Relaxed structures: P4132 Ta3Al2C(100) on Im-3m W(100)

1 cell of Ta3Al2C(100) on 5 of W(100), with [001] along [02-1]; the film is strained by +0.3% and +0.3% in the plane and −0.1% along its normal. The learned potential PET-MAD placed the film on the substrate, for up to three pairs of terminations. DFT then relaxed up to 6 Å on each side of the interface, with the rest of the substrate held and the rest of the film rigid, and the same atoms of each slab alone.

The interface (14 Al, 7 C, 21 Ta and 40 W atoms), relaxed in r2SCAN+rVV10:
82
Lattice="3.1589 6.3177 0 -6.3177 3.1589 0 0 0 38.4" pbc="T T F"
W -1.573 1.579 7.232
W -4.732 4.738 7.232
W -1.573 4.738 7.232
W 1.586 4.738 7.232
W -1.573 7.897 7.232
W -6.315 3.159 8.627
W -3.156 3.159 8.627
W 0.002 3.159 8.627
W -3.156 6.318 8.627
W 0.002 6.318 8.627
W -1.579 1.58 10.277
W -4.738 4.738 10.277
W -1.579 4.738 10.277
W 1.58 4.738 10.277
W -1.579 7.897 10.277
W 0 0 11.821
W -3.159 3.159 11.821
W 0 3.159 11.821
W -3.159 6.318 11.821
W 0 6.318 11.821
W -1.58 1.578 13.413
W -4.741 4.741 13.421
W -1.584 4.737 13.41
W 1.58 4.74 13.412
W -1.584 7.899 13.421
W 0.001 0.002 14.986
W -3.171 3.158 14.99
W 0.003 3.15 15.008
W -3.163 6.321 14.982
W 0.005 6.317 14.968
W -1.586 4.752 16.534
W -1.584 1.577 16.577
W -4.745 4.747 16.615
W 1.608 4.723 16.573
W -1.589 7.899 16.604
W 0.009 6.28 18.041
W -6.291 3.158 18.128
W -3.081 6.218 18.149
W -3.131 3.185 18.162
W -0.124 3.221 18.242
C -1.636 3.434 19.662
Ta 1.777 4.661 19.698
Al -4.964 4.838 19.747
Al -1.479 7.863 19.692
Ta -1.694 1.311 19.929
Ta -0.75 5.146 20.505
Ta -3.108 3.575 21.227
C 1.176 5.991 21.294
Al -2.987 6.439 21.527
Ta -6.128 3.064 21.681
Al -0.703 2.649 22.343
Ta -0.159 7.295 22.408
C -4.338 2.845 22.925
Ta 1.181 4.702 22.994
Al -1.659 4.995 23.273
Ta -4.599 4.953 23.425
Ta -2.457 7.821 24.126
Al -0.989 0.775 24.265
Ta -2.99 2.811 24.654
C -4.302 6.743 24.679
Al -0.196 6.256 25.058
Ta -0.114 3.331 25.236
Ta -2.986 5.482 25.872
Al -5.376 3.79 26.034
C -1.947 3.621 26.436
Ta 2.023 4.942 26.415
Al -1.434 7.732 26.826
Ta -1.673 1.504 26.995
Ta -0.657 4.951 27.625
Al 1.013 2.544 27.819
Ta -3.29 3.654 28.204
C 1.211 6.002 28.184
Al -2.925 6.475 28.602
Ta -6.139 3.111 28.69
Ta -0.096 7.338 29.393
Al -0.891 2.66 29.668
Ta 1.202 4.598 29.789
C -4.293 2.829 30.027
Ta -4.61 4.867 30.443
Al -1.622 5.205 30.456
Ta -2.538 7.876 30.97
Al -1.047 0.533 31.247

The strained slab of P4132 Ta3Al2C(100) alone (14 Al, 7 C and 21 Ta atoms), relaxed in r2SCAN+rVV10:
42
Lattice="3.1589 6.3177 0 -6.3177 3.1589 0 0 0 25.6" pbc="T T F"
C -1.839 3.452 7.024
Ta 2.021 4.855 7.02
Al -1.447 7.829 7.123
Ta -1.76 1.441 7.252
Ta -0.686 4.963 7.775
Al 0.996 2.507 7.986
C 1.185 6.006 8.484
Ta -3.23 3.642 8.598
Al -2.926 6.513 8.886
Ta -6.135 3.167 9.006
Ta -0.085 7.299 9.659
Al -0.852 2.664 9.829
Ta 1.183 4.666 10.223
C -4.337 2.825 10.257
Al -1.658 5.039 10.595
Ta -4.611 4.97 10.809
Ta -2.443 7.844 11.45
Al -0.988 0.749 11.602
Ta -2.982 2.848 11.994
C -4.307 6.783 12.003
Al -0.194 6.28 12.384
Ta -0.112 3.354 12.563
Ta -2.984 5.505 13.198
Al -5.375 3.813 13.361
Ta 2.025 4.965 13.742
C -1.945 3.645 13.763
Al -1.432 7.756 14.152
Ta -1.671 1.527 14.322
Ta -0.655 4.975 14.952
Al 1.014 2.568 15.145
Ta -3.288 3.678 15.531
C 1.213 6.025 15.51
Al -2.923 6.499 15.929
Ta -6.137 3.135 16.017
Ta -0.094 7.362 16.72
Al -0.889 2.684 16.995
Ta 1.204 4.622 17.116
C -4.291 2.852 17.354
Ta -4.608 4.89 17.77
Al -1.62 5.228 17.783
Ta -2.536 7.9 18.297
Al -1.045 0.557 18.574

The interface (14 Al, 7 C, 21 Ta and 40 W atoms), relaxed in r2SCAN+rVV10:
82
Lattice="3.1589 6.3177 0 -6.3177 3.1589 0 0 0 38.4" pbc="T T F"
W -1.573 1.579 7.364
W -4.732 4.738 7.364
W -1.573 4.738 7.364
W 1.586 4.738 7.364
W -1.573 7.897 7.364
W -6.315 3.159 8.759
W -3.156 3.159 8.759
W 0.002 3.159 8.759
W -3.156 6.318 8.759
W 0.002 6.318 8.759
W -1.579 1.58 10.41
W -4.738 4.738 10.41
W -1.579 4.738 10.41
W 1.58 4.738 10.41
W -1.579 7.897 10.41
W 0 0 11.953
W -3.159 3.159 11.953
W 0 3.159 11.953
W -3.159 6.318 11.953
W 0 6.318 11.953
W -1.578 1.583 13.547
W -4.737 4.745 13.547
W -1.581 4.734 13.543
W 1.577 4.741 13.544
W -1.574 7.9 13.547
W -0.004 0.003 15.139
W -3.165 3.15 15.131
W -0.003 3.159 15.144
W -3.154 6.322 15.107
W 0 6.32 15.1
W -1.578 1.595 16.73
W -4.75 4.74 16.698
W -1.584 4.702 16.706
W 1.601 4.749 16.691
W -1.587 7.911 16.726
W -0.032 6.246 18.144
W -3.176 6.321 18.2
W -3.296 3.217 18.283
W 0.147 3.121 18.43
W -6.289 3.152 18.417
Ta -1.839 1.6 19.782
Al -1.665 4.668 19.762
C 0.319 1.736 19.996
Ta -1.538 7.463 20.107
Al 0.842 5.206 20.392
Ta -4.125 5.869 20.664
Ta -6.169 3.244 21.347
Al -3.256 3.275 21.444
C -2.827 7.344 21.844
Ta -0.425 2.899 21.893
Al 0.647 7.171 22.323
Ta -1.722 5.501 22.49
Ta 1.73 4.481 23.056
Al -4.496 4.702 23.254
Ta -1.726 8.165 23.64
C -0.399 4.214 23.666
Al -0.553 0.772 24.042
Ta -2.257 3.153 24.205
Ta -0.109 6.041 24.854
Al -3.046 5.957 25.026
C -3.563 1.83 25.412
Ta 0.414 3.158 25.41
Al 2.483 5.164 25.796
Ta -4.603 3.696 25.972
Ta -1.72 1.542 26.574
Al -1.813 4.489 26.786
C 0.424 1.804 27.167
Ta -1.452 7.34 27.177
Al 0.552 5.289 27.561
Ta -4.058 6.067 27.752
Ta -6.246 3.129 28.331
Al -3.287 3.266 28.542
Ta -0.444 2.855 28.842
C -2.834 7.319 28.999
Al 0.644 7.193 29.356
Ta -1.672 5.494 29.494
Ta 1.535 4.513 30.103
Ta -1.701 8.272 30.441
Al -4.349 4.744 30.462
C -0.438 4.109 30.659
Al -0.536 0.695 31.069
Ta -2.101 3.093 31.095

The strained slab of P4132 Ta3Al2C(100) alone (14 Al, 7 C and 21 Ta atoms), relaxed in r2SCAN+rVV10:
42
Lattice="3.1589 6.3177 0 -6.3177 3.1589 0 0 0 25.6" pbc="T T F"
Ta -1.655 1.712 7.083
Al -1.796 4.576 7.105
C 0.279 1.913 7.522
Al 0.713 5.355 7.771
Ta -1.391 7.286 7.784
Ta -4.205 5.91 8.107
Ta -6.172 3.181 8.662
Al -3.3 3.252 8.835
C -2.867 7.345 9.214
Ta -0.474 2.911 9.332
Al 0.67 7.204 9.666
Ta -1.76 5.499 9.87
Ta 1.729 4.47 10.444
Al -4.522 4.709 10.637
C -0.396 4.258 11.045
Ta -1.731 8.176 11.003
Al -0.572 0.771 11.405
Ta -2.273 3.167 11.608
Ta -0.118 6.054 12.26
Al -3.061 5.971 12.414
C -3.578 1.844 12.8
Ta 0.399 3.172 12.798
Al 2.469 5.179 13.184
Ta -4.618 3.711 13.36
Ta -1.735 1.556 13.962
Al -1.828 4.504 14.174
C 0.409 1.819 14.555
Ta -1.467 7.354 14.564
Al 0.537 5.303 14.949
Ta -4.073 6.081 15.14
Ta -6.261 3.144 15.719
Al -3.302 3.28 15.93
Ta -0.459 2.87 16.23
C -2.849 7.333 16.387
Al 0.629 7.207 16.744
Ta -1.687 5.508 16.882
Ta 1.52 4.527 17.491
Al -4.364 4.758 17.85
Ta -1.716 8.286 17.829
C -0.453 4.123 18.047
Al -0.551 0.709 18.457
Ta -2.116 3.107 18.483

The interface (14 Al, 7 C, 21 Ta and 40 W atoms), relaxed in r2SCAN+rVV10:
82
Lattice="3.1589 6.3177 0 -6.3177 3.1589 0 0 0 38.4" pbc="T T F"
W -1.573 1.579 7.417
W -4.732 4.738 7.417
W -1.573 4.738 7.417
W 1.586 4.738 7.417
W -1.573 7.897 7.417
W -6.315 3.159 8.812
W -3.156 3.159 8.812
W 0.002 3.159 8.812
W -3.156 6.318 8.812
W 0.002 6.318 8.812
W -1.579 1.58 10.463
W -4.738 4.738 10.463
W -1.579 4.738 10.463
W 1.58 4.738 10.463
W -1.579 7.897 10.463
W 0 0 12.006
W -3.159 3.159 12.006
W 0 3.159 12.006
W -3.159 6.318 12.006
W 0 6.318 12.006
W -1.578 1.585 13.594
W -4.736 4.737 13.617
W -1.583 4.741 13.604
W 1.576 4.738 13.607
W -1.579 7.895 13.605
W -0.004 6.321 15.145
W -3.156 3.164 15.195
W -0.001 3.156 15.17
W -3.162 6.314 15.187
W -3.157 9.47 15.165
W -1.573 1.579 16.738
W -4.731 4.743 16.815
W -1.598 4.739 16.785
W 1.571 4.711 16.764
W -1.579 7.919 16.777
W 0.046 6.353 18.188
W -0.019 3.154 18.335
W -3.138 9.398 18.252
W -3.166 3.177 18.446
W -3.256 6.335 18.418
Al -1.386 4.962 19.575
Ta -1.609 1.295 19.791
Al -5.034 4.762 20.042
Ta -1.738 8.052 20.129
Ta 1.464 4.595 20.385
C -3.021 2.477 20.82
Al -2.934 5.735 21.292
Ta -1.098 3.294 21.5
Ta -0.036 6.714 21.981
Al -0.238 0.509 22.08
C 0.35 4.647 22.458
Ta -3.768 3.293 22.65
Al -2.64 7.65 22.934
Ta 1.299 2.783 23.099
Ta -1.59 4.914 23.762
Al -1.501 1.969 23.937
C -3.71 4.666 24.344
Ta 1.264 5.449 24.313
Al -0.718 7.525 24.693
Ta -5.598 3.59 24.869
Ta -3.43 6.48 25.515
Al -0.042 3.242 25.694
Ta -2.9 3.602 26.078
C 2.6 5.433 26.08
Al -0.83 5.606 26.457
Ta -1.612 0.976 26.627
Ta -1.876 8.293 27.257
Al -5.127 4.932 27.446
C -2.902 2.254 27.836
Ta 1.567 4.599 27.826
Al -2.757 5.746 28.224
Ta -1.055 3.344 28.383
Ta -0.09 6.746 29.042
Al -0.271 0.515 29.176
Ta -3.735 3.383 29.481
C 0.243 4.623 29.556
Al -2.546 7.596 30.113
Ta 1.213 2.754 30.242
Ta -1.503 4.74 30.818
Al -1.643 1.956 30.95
C -3.531 4.842 31.002
Ta 1.389 5.428 31.051

The strained slab of P4132 Ta3Al2C(100) alone (14 Al, 7 C and 21 Ta atoms), relaxed in r2SCAN+rVV10:
42
Lattice="3.1589 6.3177 0 -6.3177 3.1589 0 0 0 25.6" pbc="T T F"
Al -0.637 5.562 6.995
Ta -1.689 0.846 7.303
Ta -1.853 8.287 7.812
Al -5.3 4.899 7.854
C -2.957 2.291 8.198
Ta 1.601 4.632 8.479
Al -2.766 5.692 8.592
Ta -1.128 3.254 8.884
Ta -0.041 6.776 9.601
Al -0.283 0.5 9.681
Ta -3.766 3.304 10.023
C 0.191 4.647 10.059
Al -2.659 7.607 10.452
Ta 1.239 2.753 10.622
Ta -1.614 4.906 11.27
Al -1.523 1.993 11.446
C -3.724 4.634 11.823
Ta 1.275 5.44 11.838
Al -0.738 7.53 12.236
Ta -5.58 3.595 12.401
Ta -3.431 6.473 13.036
Al -0.043 3.235 13.214
Ta -2.901 3.595 13.599
C 2.599 5.426 13.601
Al -0.831 5.599 13.978
Ta -1.613 0.969 14.148
Ta -1.877 8.287 14.778
Al -5.128 4.926 14.967
Ta 1.566 4.593 15.347
C -2.903 2.247 15.357
Al -2.758 5.739 15.745
Ta -1.056 3.337 15.904
Ta -0.091 6.739 16.563
Al -0.271 0.508 16.697
Ta -3.736 3.376 17.003
C 0.242 4.616 17.077
Al -2.547 7.59 17.634
Ta 1.212 2.747 17.763
Ta -1.504 4.733 18.339
Al -1.644 1.949 18.471
C -3.532 4.835 18.523
Ta 1.388 5.421 18.572
